Relaxed crystal structures

PaPtGa (P-62m), relaxed in r2SCAN:
{"group": "P-62m", "cell": {"a": 7.054, "c": 4.136}, "sites": [["Pa", "3g", 0.5806, 0, 0.5], ["Pt", "2c", "1/3", "2/3", 0], ["Pt", "1b", 0, 0, 0.5], ["Ga", "3f", 0.2418, 0, 0]]}

PaPtGa (P-62m), relaxed in PBEsol:
{"group": "P-62m", "cell": {"a": 6.936, "c": 4.149}, "sites": [["Pa", "3g", 0.5786, 0, 0.5], ["Pt", "2c", "1/3", "2/3", 0], ["Pt", "1b", 0, 0, 0.5], ["Ga", "3f", 0.2427, 0, 0]]}

PaPtGa (F-43m), relaxed in r2SCAN:
{"group": "F-43m", "cell": {"a": 6.473}, "sites": [["Pa", "4a", 0, 0, 0], ["Ga", "4b", 0.5, 0.5, 0.5], ["Pt", "4c", 0.25, 0.25, 0.25]]}

PaPtGa (Pnma), relaxed in r2SCAN:
{"group": "Pnma", "cell": {"a": 6.977, "b": 4.363, "c": 7.73}, "sites": [["Pa", "4c", 0.0067, 0.25, 0.2077], ["Pt", "4c", 0.2694, 0.25, 0.9111], ["Ga", "4c", 0.1791, 0.25, 0.582]]}
